Relaxed structures from a DFT study of atomic N adsorbed on Ru(0001) precovered with 7.9 F per nm²

They can include metastable forms and reference structures, such as a clean host or a free molecule. Learned potentials proposed many of the starting structures, and made any amorphous part.

A slab (F8NRu64), relaxed in rev-vdW-DF2 with the first 32 atoms held:
73
Lattice="10.8425 0 0 -5.4212 9.3898 0 0 0 22.5" pbc="T T F"
Ru 0 1.565 6
Ru 2.711 1.565 6
Ru 5.421 1.565 6
Ru 8.132 1.565 6
Ru -1.355 3.912 6
Ru 1.355 3.912 6
Ru 4.066 3.912 6
Ru 6.777 3.912 6
Ru -2.711 6.26 6
Ru 0 6.26 6
Ru 2.711 6.26 6
Ru 5.421 6.26 6
Ru -4.066 8.607 6
Ru -1.355 8.607 6
Ru 1.355 8.607 6
Ru 4.066 8.607 6
Ru 1.355 0.783 8.138
Ru 4.066 0.783 8.138
Ru 6.777 0.783 8.138
Ru 9.487 0.783 8.138
Ru 0 3.13 8.138
Ru 2.711 3.13 8.138
Ru 5.421 3.13 8.138
Ru 8.132 3.13 8.138
Ru -1.355 5.477 8.138
Ru 1.355 5.477 8.138
Ru 4.066 5.477 8.138
Ru 6.777 5.477 8.138
Ru -2.711 7.825 8.138
Ru 0 7.825 8.138
Ru 2.711 7.825 8.138
Ru 5.421 7.825 8.138
Ru 0.012 1.554 10.278
Ru 2.713 1.561 10.261
Ru 5.426 1.562 10.262
Ru 8.127 1.555 10.277
Ru -1.352 3.921 10.265
Ru 1.358 3.911 10.309
Ru 4.07 3.913 10.261
Ru 6.778 3.908 10.305
Ru -2.698 6.253 10.263
Ru -0.006 6.253 10.265
Ru 2.726 6.255 10.278
Ru 5.41 6.255 10.279
Ru -4.067 8.62 10.279
Ru -1.351 8.608 10.305
Ru 1.362 8.617 10.277
Ru 4.067 8.607 10.292
Ru 1.396 0.809 12.345
Ru 4.066 0.819 12.306
Ru 6.736 0.806 12.346
Ru -0.035 3.113 12.313
Ru 2.749 3.108 12.306
Ru 5.39 3.111 12.306
Ru 8.173 3.11 12.316
Ru 4.064 5.429 12.345
Ru -1.356 5.477 12.335
Ru 1.352 5.516 12.313
Ru 6.781 5.514 12.31
Ru -2.74 7.803 12.31
Ru 0.038 7.799 12.316
Ru 9.488 0.853 12.369
Ru 2.65 7.789 12.369
Ru 5.491 7.785 12.373
N 4.071 8.604 13.363
F 4.062 2.35 13.94
F -1.361 2.473 13.975
F -3.971 6.987 13.971
F 1.244 6.985 13.975
F -1.356 5.478 14.246
F 1.435 0.828 14.254
F 6.697 0.827 14.256
F 4.065 5.385 14.254

A slab (F8NRu64), relaxed in rev-vdW-DF2 with the first 32 atoms held:
73
Lattice="10.8425 0 0 -5.4212 9.3898 0 0 0 22.5" pbc="T T F"
Ru 0 1.565 6
Ru 2.711 1.565 6
Ru 5.421 1.565 6
Ru 8.132 1.565 6
Ru -1.355 3.912 6
Ru 1.355 3.912 6
Ru 4.066 3.912 6
Ru 6.777 3.912 6
Ru -2.711 6.26 6
Ru 0 6.26 6
Ru 2.711 6.26 6
Ru 5.421 6.26 6
Ru -4.066 8.607 6
Ru -1.355 8.607 6
Ru 1.355 8.607 6
Ru 4.066 8.607 6
Ru 1.355 0.783 8.138
Ru 4.066 0.783 8.138
Ru 6.777 0.783 8.138
Ru 9.487 0.783 8.138
Ru 0 3.13 8.138
Ru 2.711 3.13 8.138
Ru 5.421 3.13 8.138
Ru 8.132 3.13 8.138
Ru -1.355 5.477 8.138
Ru 1.355 5.477 8.138
Ru 4.066 5.477 8.138
Ru 6.777 5.477 8.138
Ru -2.711 7.825 8.138
Ru 0 7.825 8.138
Ru 2.711 7.825 8.138
Ru 5.421 7.825 8.138
Ru 8.134 1.546 10.271
Ru -0.005 1.558 10.292
Ru 2.728 1.573 10.259
Ru 5.418 1.562 10.265
Ru -1.346 3.913 10.275
Ru 1.355 3.91 10.282
Ru 4.077 3.903 10.281
Ru 6.771 3.914 10.287
Ru -2.7 6.247 10.263
Ru -0.001 6.259 10.27
Ru 2.723 6.259 10.286
Ru 5.416 6.256 10.276
Ru -4.076 8.614 10.266
Ru -1.346 8.61 10.285
Ru 1.361 8.613 10.283
Ru 4.067 8.608 10.298
Ru 1.445 0.794 12.316
Ru 4.02 0.778 12.323
Ru 6.697 0.844 12.337
Ru 2.709 3.132 12.303
Ru 5.441 3.084 12.331
Ru 8.157 3.111 12.295
Ru 4.083 5.423 12.343
Ru -1.359 5.482 12.332
Ru 1.359 5.51 12.339
Ru 6.778 5.513 12.313
Ru -2.731 7.798 12.285
Ru 0.039 7.825 12.32
Ru 9.489 0.853 12.385
Ru -0.001 3.103 12.354
Ru 2.651 7.803 12.379
Ru 5.49 7.79 12.371
N 4.07 8.611 13.381
F 1.424 3.844 13.915
F 2.72 0.596 14.027
F 6.249 2.043 14.041
F 9.415 2.4 13.986
F -4.015 6.968 13.974
F 1.22 7.105 13.987
F -1.358 5.485 14.242
F 4.07 5.411 14.255

A slab (F8NRu64), relaxed in rev-vdW-DF2 with the first 32 atoms held:
73
Lattice="10.8425 0 0 -5.4212 9.3898 0 0 0 22.5" pbc="T T F"
Ru 0 1.565 6
Ru 2.711 1.565 6
Ru 5.421 1.565 6
Ru 8.132 1.565 6
Ru -1.355 3.912 6
Ru 1.355 3.912 6
Ru 4.066 3.912 6
Ru 6.777 3.912 6
Ru -2.711 6.26 6
Ru 0 6.26 6
Ru 2.711 6.26 6
Ru 5.421 6.26 6
Ru -4.066 8.607 6
Ru -1.355 8.607 6
Ru 1.355 8.607 6
Ru 4.066 8.607 6
Ru 1.355 0.783 8.138
Ru 4.066 0.783 8.138
Ru 6.777 0.783 8.138
Ru 9.487 0.783 8.138
Ru 0 3.13 8.138
Ru 2.711 3.13 8.138
Ru 5.421 3.13 8.138
Ru 8.132 3.13 8.138
Ru -1.355 5.477 8.138
Ru 1.355 5.477 8.138
Ru 4.066 5.477 8.138
Ru 6.777 5.477 8.138
Ru -2.711 7.825 8.138
Ru 0 7.825 8.138
Ru 2.711 7.825 8.138
Ru 5.421 7.825 8.138
Ru 0.007 1.562 10.282
Ru 2.711 1.574 10.26
Ru 5.427 1.566 10.276
Ru 8.13 1.553 10.279
Ru -1.349 3.917 10.264
Ru 1.357 3.906 10.308
Ru 4.072 3.909 10.257
Ru 6.783 3.903 10.301
Ru -2.701 6.248 10.276
Ru -0.007 6.251 10.266
Ru 2.724 6.255 10.274
Ru 5.416 6.254 10.277
Ru -4.076 8.614 10.27
Ru -1.35 8.606 10.298
Ru 1.361 8.619 10.277
Ru 4.071 8.61 10.293
Ru 1.437 0.79 12.327
Ru 4.055 0.79 12.3
Ru 6.738 0.807 12.348
Ru -0.018 3.1 12.325
Ru 2.757 3.118 12.319
Ru 5.381 3.126 12.316
Ru 8.18 3.107 12.32
Ru 4.058 5.437 12.334
Ru -1.352 5.47 12.337
Ru 1.353 5.509 12.311
Ru 6.768 5.507 12.318
Ru -2.731 7.822 12.301
Ru 0.048 7.793 12.315
Ru 9.5 0.847 12.375
Ru 2.653 7.791 12.365
Ru 5.493 7.775 12.382
N 4.073 8.603 13.369
F 2.527 0.159 13.992
F -1.353 2.472 13.985
F 4.062 2.611 13.969
F 6.68 6.853 13.995
F 1.229 6.999 13.972
F -1.348 5.479 14.248
F 4.015 5.455 14.241
F 6.694 0.82 14.257

A slab (F8NRu64), relaxed in rev-vdW-DF2 with the first 32 atoms held:
73
Lattice="10.8425 0 0 -5.4212 9.3898 0 0 0 22.5" pbc="T T F"
Ru 0 1.565 6
Ru 2.711 1.565 6
Ru 5.421 1.565 6
Ru 8.132 1.565 6
Ru -1.355 3.912 6
Ru 1.355 3.912 6
Ru 4.066 3.912 6
Ru 6.777 3.912 6
Ru -2.711 6.26 6
Ru 0 6.26 6
Ru 2.711 6.26 6
Ru 5.421 6.26 6
Ru -4.066 8.607 6
Ru -1.355 8.607 6
Ru 1.355 8.607 6
Ru 4.066 8.607 6
Ru 1.355 0.783 8.138
Ru 4.066 0.783 8.138
Ru 6.777 0.783 8.138
Ru 9.487 0.783 8.138
Ru 0 3.13 8.138
Ru 2.711 3.13 8.138
Ru 5.421 3.13 8.138
Ru 8.132 3.13 8.138
Ru -1.355 5.477 8.138
Ru 1.355 5.477 8.138
Ru 4.066 5.477 8.138
Ru 6.777 5.477 8.138
Ru -2.711 7.825 8.138
Ru 0 7.825 8.138
Ru 2.711 7.825 8.138
Ru 5.421 7.825 8.138
Ru -0.012 1.57 10.248
Ru 5.423 1.534 10.293
Ru 8.134 1.549 10.264
Ru 2.713 1.559 10.27
Ru -1.352 3.899 10.264
Ru 1.362 3.911 10.272
Ru 4.049 3.915 10.271
Ru 6.781 3.922 10.267
Ru 5.429 6.247 10.274
Ru -2.716 6.262 10.287
Ru 0.007 6.265 10.292
Ru 2.705 6.271 10.303
Ru -4.048 8.604 10.278
Ru -1.35 8.601 10.282
Ru 1.348 8.604 10.306
Ru 4.055 8.604 10.271
Ru 1.261 0.801 12.311
Ru 6.848 0.848 12.341
Ru 9.542 0.797 12.314
Ru 2.723 3.072 12.321
Ru 5.419 3.137 12.273
Ru 8.124 3.07 12.305
Ru 0.019 3.171 12.304
Ru -1.411 5.426 12.304
Ru 4.091 5.443 12.309
Ru 5.405 7.801 12.302
Ru 4.043 0.861 12.398
Ru 1.328 5.424 12.356
Ru 6.798 5.472 12.398
Ru -2.791 7.805 12.372
Ru 0.07 7.785 12.404
Ru 2.729 7.831 12.397
N -1.387 8.583 13.365
F 5.371 4.7 13.948
F -0.017 0.757 14.026
F 7.296 2.062 14.033
F 0.508 4.212 14.04
F -2.573 5.471 14.043
F 1.324 7.119 14.011
F 4.187 7.515 14.002
F 3.514 2.199 14.058

A slab (F8NRu64), relaxed in rev-vdW-DF2 with the first 32 atoms held:
73
Lattice="10.8425 0 0 -5.4212 9.3898 0 0 0 22.5" pbc="T T F"
Ru 0 1.565 6
Ru 2.711 1.565 6
Ru 5.421 1.565 6
Ru 8.132 1.565 6
Ru -1.355 3.912 6
Ru 1.355 3.912 6
Ru 4.066 3.912 6
Ru 6.777 3.912 6
Ru -2.711 6.26 6
Ru 0 6.26 6
Ru 2.711 6.26 6
Ru 5.421 6.26 6
Ru -4.066 8.607 6
Ru -1.355 8.607 6
Ru 1.355 8.607 6
Ru 4.066 8.607 6
Ru 1.355 0.783 8.138
Ru 4.066 0.783 8.138
Ru 6.777 0.783 8.138
Ru 9.487 0.783 8.138
Ru 0 3.13 8.138
Ru 2.711 3.13 8.138
Ru 5.421 3.13 8.138
Ru 8.132 3.13 8.138
Ru -1.355 5.477 8.138
Ru 1.355 5.477 8.138
Ru 4.066 5.477 8.138
Ru 6.777 5.477 8.138
Ru -2.711 7.825 8.138
Ru 0 7.825 8.138
Ru 2.711 7.825 8.138
Ru 5.421 7.825 8.138
Ru 4.07 3.914 10.25
Ru 0.003 1.562 10.287
Ru 2.716 1.566 10.266
Ru 5.421 1.567 10.27
Ru 8.134 1.562 10.285
Ru -1.353 3.91 10.276
Ru 1.352 3.91 10.284
Ru 6.784 3.908 10.284
Ru -2.705 6.254 10.273
Ru 0 6.256 10.274
Ru 2.722 6.254 10.268
Ru 5.412 6.254 10.271
Ru -4.069 8.615 10.287
Ru -1.352 8.608 10.32
Ru 1.362 8.613 10.287
Ru 4.069 8.609 10.271
Ru 1.372 0.828 12.345
Ru 6.763 0.826 12.344
Ru 4.063 0.852 12.331
Ru -0.014 3.122 12.32
Ru 2.743 3.123 12.3
Ru 5.397 3.131 12.303
Ru 8.151 3.119 12.32
Ru -1.353 5.437 12.338
Ru 4.062 5.432 12.334
Ru 1.357 5.498 12.308
Ru 6.772 5.498 12.309
Ru -2.768 7.792 12.343
Ru 9.486 0.875 12.373
Ru 0.067 7.785 12.356
Ru 2.653 7.789 12.365
Ru 5.488 7.782 12.373
N 4.072 8.64 13.347
F -1.337 8.585 13.83
F 4.059 2.438 13.939
F 1.317 6.93 13.979
F 6.799 6.935 13.977
F 4.06 5.414 14.245
F 1.417 0.844 14.258
F 6.717 0.846 14.258
F -1.358 5.373 14.258
